Relaxed structures from a DFT study of SH on Se's site in free-standing monolayer 1T-PtSe2

They can include metastable forms and reference structures, such as a clean host or a free molecule. Learned potentials proposed many of the starting structures, and made any amorphous part.

A slab (HPt25SSe49, net moment 1 μB), relaxed in HSE06:
76
Lattice="18.4601 0 0 -9.23 15.9869 0 0 0 19" pbc="T T F"
Se 14.622 4.348 7.988
Se 5.547 1.053 8.146
Se 9.236 1.06 8.107
Se 12.947 1.054 8.115
Se 7.363 4.273 8.109
Se 11.034 4.277 8.064
Se -1.823 7.445 8.115
Se 9.192 7.483 8.1
Se 12.89 7.49 8.064
Se 0.017 10.647 8.133
Se -3.684 10.656 8.107
Se 11.057 10.672 8.11
Se -1.829 13.846 8.127
Se 1.864 13.846 8.133
Se -5.523 13.854 8.146
Se 1.892 1.04 8.21
Se 16.687 1.073 8.238
Se 0.03 4.197 8.238
Se 3.636 4.238 8.2
Se 1.847 7.439 8.171
Se 5.506 7.458 8.156
Se 3.694 10.657 8.155
Se 7.371 10.687 8.156
Se 5.557 13.865 8.171
Se 9.224 13.917 8.201
Pt 11.089 0.002 9.416
Pt 5.55 3.19 9.443
Pt 9.222 3.201 9.398
Pt 12.89 3.22 9.364
Pt 16.519 3.252 9.391
Pt 7.372 6.398 9.427
Pt 11.053 6.408 9.373
Pt 14.732 6.412 9.364
Pt -1.841 9.58 9.416
Pt 9.221 9.601 9.427
Pt 12.915 9.598 9.398
Pt -7.372 12.783 9.443
Pt -3.672 12.775 9.43
Pt 0.015 12.781 9.432
Pt -1.823 15.978 9.43
Pt 14.783 0.015 9.465
Pt -0.005 6.374 9.465
Pt 3.681 6.38 9.482
Pt 1.848 9.583 9.454
Pt 5.534 9.595 9.457
Pt 3.701 12.792 9.454
Pt 7.391 12.806 9.482
Pt -5.492 15.96 9.485
Pt 1.882 3.14 9.566
Pt -9.162 15.984 9.566
Se 7.405 2.128 10.725
Se 11.075 2.145 10.697
Se 14.72 2.184 10.703
Se -1.915 5.345 10.703
Se 9.232 5.332 10.698
Se 12.892 5.347 10.666
Se -3.704 8.521 10.697
Se -0.012 8.523 10.742
Se 7.389 8.524 10.742
Se 11.074 8.523 10.698
Se -5.524 11.708 10.725
Se -1.833 11.706 10.726
Se 1.851 11.721 10.748
Se 0.022 14.919 10.726
Se 3.689 14.933 10.743
Se 3.783 2.098 10.809
Se 1.834 5.319 10.807
Se 5.553 5.317 10.756
Se 3.693 8.522 10.764
Se 5.542 11.725 10.764
Se 9.248 11.717 10.756
Se -7.309 14.86 10.809
Se -3.638 14.89 10.757
Se 7.387 14.937 10.808
H -0.717 2.545 10.872
S 0.477 1.857 11.012

A slab (HPt25SSe49, net moment 1 μB), relaxed in HSE06:
76
Lattice="18.4601 0 0 -9.23 15.9869 0 0 0 19" pbc="T T F"
Se 14.6 4.361 7.584
Se 5.525 1.067 7.748
Se 9.214 1.073 7.713
Se 12.924 1.067 7.713
Se 7.343 4.282 7.719
Se 11.017 4.287 7.674
Se -1.846 7.458 7.713
Se 9.177 7.492 7.708
Se 12.872 7.5 7.674
Se -3.706 10.668 7.713
Se -0.004 10.66 7.733
Se 11.04 10.685 7.719
Se -5.545 13.867 7.748
Se -1.852 13.859 7.73
Se 1.842 13.858 7.733
Se 1.867 1.054 7.793
Se 16.656 1.081 7.803
Se 0.008 4.22 7.803
Se 3.62 4.25 7.795
Se 1.831 7.456 7.762
Se 5.492 7.469 7.755
Se 3.674 10.668 7.753
Se 7.354 10.694 7.755
Se 5.534 13.871 7.762
Se 9.206 13.925 7.796
Pt 7.383 0.004 9.033
Pt 11.069 0.014 9.017
Pt 5.526 3.203 9.047
Pt 9.204 3.211 9.007
Pt 12.877 3.229 8.967
Pt 16.521 3.252 8.967
Pt 7.354 6.409 9.032
Pt 11.037 6.417 8.983
Pt 14.719 6.418 8.967
Pt -1.861 9.592 9.017
Pt 9.203 9.611 9.032
Pt 12.897 9.608 9.007
Pt -3.695 12.788 9.033
Pt -0.007 12.794 9.033
Pt 11.065 12.797 9.048
Pt 0.036 0.013 9.142
Pt 14.763 0.026 9.051
Pt 1.854 3.16 9.141
Pt -0.024 6.386 9.051
Pt 3.663 6.394 9.075
Pt 1.828 9.596 9.051
Pt 5.515 9.606 9.056
Pt 3.68 12.804 9.051
Pt 7.37 12.816 9.075
Pt -5.52 15.977 9.079
Se 7.381 2.139 10.331
Se 11.059 2.154 10.302
Se 14.724 2.195 10.287
Se -1.922 5.335 10.287
Se 9.213 5.343 10.307
Se 12.88 5.353 10.271
Se -3.72 8.53 10.302
Se -0.031 8.531 10.338
Se 7.369 8.535 10.344
Se 11.056 8.534 10.307
Se -5.546 11.723 10.331
Se -1.855 11.718 10.328
Se 1.83 11.733 10.347
Se 0.001 14.932 10.328
Se 3.673 14.946 10.338
Se 3.739 2.116 10.398
Se 1.811 5.331 10.392
Se 5.53 5.331 10.358
Se 3.673 8.533 10.36
Se 5.522 11.737 10.36
Se 9.224 11.73 10.358
Se -7.346 14.889 10.398
Se -3.667 14.907 10.357
Se 7.365 14.951 10.392
S 0.275 1.973 10.5
H 1.143 1.471 11.416

A slab (HPt25SSe49, charge -1), relaxed in HSE06:
76
Lattice="18.4601 0 0 -9.23 15.9869 0 0 0 19" pbc="T T F"
Se 14.374 4.491 7.529
Se 12.947 1.057 7.827
Se 11.012 4.28 7.806
Se -1.826 7.443 7.827
Se 12.876 7.507 7.806
Se 5.547 1.057 7.901
Se 9.232 1.069 7.851
Se 16.707 1.057 7.936
Se 0.054 4.188 7.937
Se 3.651 4.235 7.949
Se 7.36 4.274 7.872
Se 1.868 7.443 7.893
Se 5.515 7.456 7.91
Se 9.186 7.486 7.861
Se 0.024 10.644 7.855
Se -3.694 10.655 7.851
Se 3.703 10.651 7.891
Se 7.376 10.68 7.91
Se 11.055 10.673 7.872
Se -1.829 13.845 7.858
Se 1.87 13.841 7.855
Se 5.564 13.845 7.893
Se -5.526 13.852 7.901
Se 9.234 13.906 7.949
Se 1.896 1.037 7.951
Pt 11.096 0.003 9.136
Pt 12.887 3.224 9.066
Pt 16.586 3.213 9.069
Pt 11.056 6.406 9.117
Pt 14.727 6.412 9.066
Pt -1.839 9.574 9.136
Pt 14.792 0.021 9.162
Pt 5.552 3.187 9.206
Pt 9.218 3.199 9.156
Pt -0.006 6.364 9.163
Pt 3.683 6.378 9.224
Pt 7.374 6.397 9.189
Pt -5.545 9.602 9.156
Pt 1.85 9.58 9.182
Pt 5.536 9.594 9.207
Pt 9.223 9.6 9.188
Pt -7.368 12.783 9.206
Pt -3.669 12.773 9.172
Pt 0.018 12.779 9.156
Pt 3.705 12.792 9.182
Pt 7.394 12.806 9.224
Pt -5.493 15.961 9.236
Pt -1.82 15.975 9.172
Pt 1.882 3.143 9.293
Pt -9.165 15.984 9.293
Se 14.76 2.213 10.346
Se -1.921 5.296 10.346
Se 11.085 2.129 10.439
Se 12.911 5.336 10.369
Se -3.685 8.52 10.439
Se 7.396 2.107 10.494
Se 1.82 5.318 10.524
Se 5.55 5.315 10.515
Se 9.239 5.326 10.453
Se -0.015 8.511 10.456
Se 3.687 8.522 10.504
Se 7.388 8.524 10.502
Se 11.083 8.52 10.453
Se -5.51 11.726 10.494
Se -1.824 11.701 10.454
Se 1.85 11.722 10.476
Se 5.539 11.73 10.504
Se 9.248 11.721 10.515
Se -3.632 14.887 10.503
Se 0.031 14.914 10.454
Se 3.698 14.941 10.456
Se 7.381 14.95 10.524
Se 3.768 2.092 10.563
Se -7.312 14.875 10.563
S 0.318 1.948 10.667
H 1.275 1.395 11.471

A slab (HPt25SSe49, charge +1), relaxed in rev-vdW-DF2:
76
Lattice="18.5935 0 0 -9.2967 16.1024 0 0 0 19" pbc="T T F"
Se 1.885 1.058 7.613
Se 16.708 1.059 7.614
Se 0 4.324 7.613
Se 7.431 4.289 7.646
Se 11.162 4.289 7.646
Se 5.57 7.512 7.647
Se 9.297 7.515 7.638
Se 13.023 7.512 7.646
Se 7.436 10.743 7.648
Se 11.158 10.743 7.647
Se 5.582 1.067 7.655
Se 9.297 1.065 7.658
Se 13.012 1.067 7.655
Se 3.695 4.281 7.672
Se 14.899 4.28 7.671
Se -1.855 7.521 7.655
Se 1.856 7.521 7.656
Se -3.712 10.739 7.659
Se 0 10.738 7.671
Se 3.712 10.739 7.66
Se -5.571 13.955 7.656
Se -1.856 13.954 7.671
Se 1.857 13.953 7.671
Se 5.571 13.955 7.656
Se 9.297 13.982 7.672
Pt 7.439 0 8.99
Pt 11.155 0 8.99
Pt 1.869 3.226 8.969
Pt 5.579 3.222 8.977
Pt 9.297 3.22 8.973
Pt 13.014 3.222 8.976
Pt 16.724 3.226 8.97
Pt -3.72 6.441 8.976
Pt 0 6.447 8.98
Pt 3.72 6.441 8.977
Pt 7.438 6.441 8.967
Pt 11.155 6.441 8.966
Pt -5.578 9.662 8.974
Pt -1.86 9.663 8.99
Pt 1.86 9.663 8.991
Pt 5.578 9.662 8.975
Pt 9.297 9.661 8.968
Pt -7.438 12.881 8.978
Pt -3.718 12.881 8.991
Pt 0 12.882 8.999
Pt 3.718 12.881 8.991
Pt 7.438 12.881 8.978
Pt -5.573 16.099 8.981
Pt 5.573 16.099 8.981
Pt 9.297 16.091 8.97
S 0 2.147 10.014
Se 3.716 2.147 10.308
Se 14.876 2.147 10.308
Se 7.436 2.157 10.301
Se 11.158 2.157 10.301
Se -1.858 5.366 10.308
Se 1.858 5.366 10.308
Se 5.585 5.371 10.304
Se 9.297 5.372 10.292
Se 13.009 5.371 10.303
Se -3.727 8.581 10.301
Se 0 8.583 10.317
Se 3.727 8.581 10.302
Se 7.442 8.585 10.294
Se 11.152 8.585 10.293
Se -5.588 11.805 10.302
Se -1.863 11.806 10.321
Se 1.863 11.806 10.322
Se 5.588 11.805 10.303
Se 9.297 11.801 10.305
Se -7.438 15.031 10.309
Se -3.722 15.031 10.317
Se 0 15.034 10.321
Se 3.723 15.032 10.317
Se 7.438 15.032 10.309
H 0.001 2.148 11.387

A slab (HPt25SSe49, net moment 1 μB), relaxed in rev-vdW-DF2:
76
Lattice="18.5935 0 0 -9.2967 16.1024 0 0 0 19" pbc="T T F"
Se 14.737 4.373 7.588
Se 5.586 1.063 7.734
Se 9.302 1.07 7.706
Se 13.038 1.064 7.705
Se 7.421 4.3 7.71
Se 11.123 4.305 7.672
Se -1.84 7.5 7.704
Se 1.864 7.499 7.746
Se 5.556 7.51 7.742
Se 9.27 7.53 7.703
Se 12.989 7.538 7.672
Se -3.713 10.732 7.706
Se 0.014 10.726 7.723
Se 3.722 10.734 7.74
Se 11.142 10.746 7.711
Se 7.43 10.757 7.743
Se -1.846 13.947 7.72
Se 1.875 13.948 7.724
Se -5.566 13.953 7.735
Se 5.594 13.96 7.748
Se 1.9 1.049 7.77
Se 16.79 1.082 7.781
Se 0.02 4.242 7.778
Se 3.669 4.27 7.778
Se 9.293 14.011 7.78
Pt 11.17 0.002 9.032
Pt 9.292 3.221 9.025
Pt 13.001 3.237 8.99
Pt 16.664 3.262 8.975
Pt 7.43 6.442 9.046
Pt 11.142 6.449 9.005
Pt 14.853 6.445 8.989
Pt -1.854 9.649 9.032
Pt -5.582 9.665 9.025
Pt 9.292 9.667 9.047
Pt -3.703 12.869 9.047
Pt 0.012 12.875 9.047
Pt -1.841 16.095 9.046
Pt 0.052 0.004 9.14
Pt 14.892 0.013 9.061
Pt 1.881 3.174 9.137
Pt 5.585 3.215 9.057
Pt -0.002 6.42 9.06
Pt 3.711 6.428 9.082
Pt 1.862 9.653 9.061
Pt 5.576 9.663 9.066
Pt -7.429 12.878 9.058
Pt 3.727 12.884 9.062
Pt 7.445 12.896 9.084
Pt -5.543 16.082 9.085
Se 11.165 2.158 10.342
Se 14.866 2.194 10.33
Se -1.903 5.353 10.329
Se 9.3 5.368 10.349
Se 12.999 5.377 10.319
Se -3.723 8.575 10.341
Se 11.157 8.584 10.349
Se 3.777 2.12 10.427
Se 7.452 2.143 10.368
Se 1.845 5.355 10.42
Se 5.588 5.358 10.39
Se -0.008 8.578 10.373
Se 3.72 8.582 10.392
Se 7.442 8.585 10.38
Se -5.567 11.797 10.369
Se -1.849 11.791 10.366
Se 1.865 11.805 10.382
Se 5.584 11.81 10.393
Se 9.31 11.804 10.392
Se -7.383 14.991 10.429
Se -3.678 15.006 10.391
Se 0.02 15.028 10.366
Se 3.724 15.041 10.374
Se 7.441 15.048 10.423
S 0.277 1.987 10.507
H 1.18 1.467 11.412

A slab (HPt25SSe49, charge -1), relaxed in rev-vdW-DF2:
76
Lattice="18.5935 0 0 -9.2967 16.1024 0 0 0 19" pbc="T T F"
Se 14.649 4.424 7.956
Se 9.306 1.073 8.147
Se 7.427 4.314 8.147
Se 11.102 4.311 8.105
Se 12.973 7.552 8.105
Se -3.713 10.727 8.147
Se 11.133 10.734 8.147
Se 1.921 1.038 8.219
Se 5.599 1.065 8.177
Se 13.044 1.065 8.155
Se 3.683 4.28 8.222
Se -1.838 7.494 8.155
Se 1.863 7.487 8.213
Se 5.549 7.515 8.207
Se 9.256 7.538 8.152
Se 0.022 10.718 8.166
Se 3.726 10.731 8.199
Se 7.422 10.76 8.207
Se -5.561 13.942 8.177
Se -1.836 13.942 8.154
Se 1.885 13.945 8.166
Se 5.604 13.966 8.213
Se 9.291 13.994 8.222
Se 16.813 1.1 8.288
Se 0.016 4.212 8.287
Pt 12.979 3.241 9.425
Pt 11.133 6.454 9.44
Pt 14.839 6.462 9.425
Pt 11.173 0.002 9.474
Pt 14.897 0.022 9.527
Pt 5.594 3.21 9.504
Pt 9.281 3.223 9.467
Pt 16.624 3.284 9.466
Pt -0.008 6.411 9.526
Pt 3.708 6.422 9.548
Pt 7.425 6.444 9.5
Pt -1.853 9.646 9.474
Pt 1.863 9.648 9.516
Pt 5.574 9.664 9.532
Pt 9.287 9.671 9.5
Pt 13.005 9.673 9.467
Pt -7.42 12.873 9.504
Pt -3.694 12.864 9.485
Pt 0.019 12.871 9.487
Pt 3.732 12.886 9.516
Pt 7.449 12.901 9.549
Pt -5.524 16.072 9.529
Pt -1.832 16.09 9.486
Pt 1.907 3.15 9.598
Pt -9.211 16.096 9.599
H -0.821 2.621 10.577
Se 12.99 5.382 10.739
Se 7.454 2.128 10.82
Se 11.149 2.152 10.79
Se 14.812 2.211 10.782
Se 5.59 5.345 10.844
Se -1.946 5.39 10.781
Se 9.297 5.366 10.79
Se -3.727 8.591 10.789
Se -0.012 8.58 10.824
Se 7.441 8.586 10.842
Se 11.158 8.588 10.79
Se -5.553 11.803 10.82
Se -1.841 11.79 10.805
Se 1.865 11.805 10.83
Se 9.322 11.809 10.844
Se -3.66 14.995 10.833
Se 0.025 15.022 10.805
Se 3.72 15.043 10.824
Se 3.797 2.095 10.883
Se 1.844 5.334 10.879
Se 3.715 8.582 10.859
Se 5.582 11.815 10.859
Se -7.353 14.987 10.883
Se 7.459 15.059 10.879
S 0.513 1.851 11.044
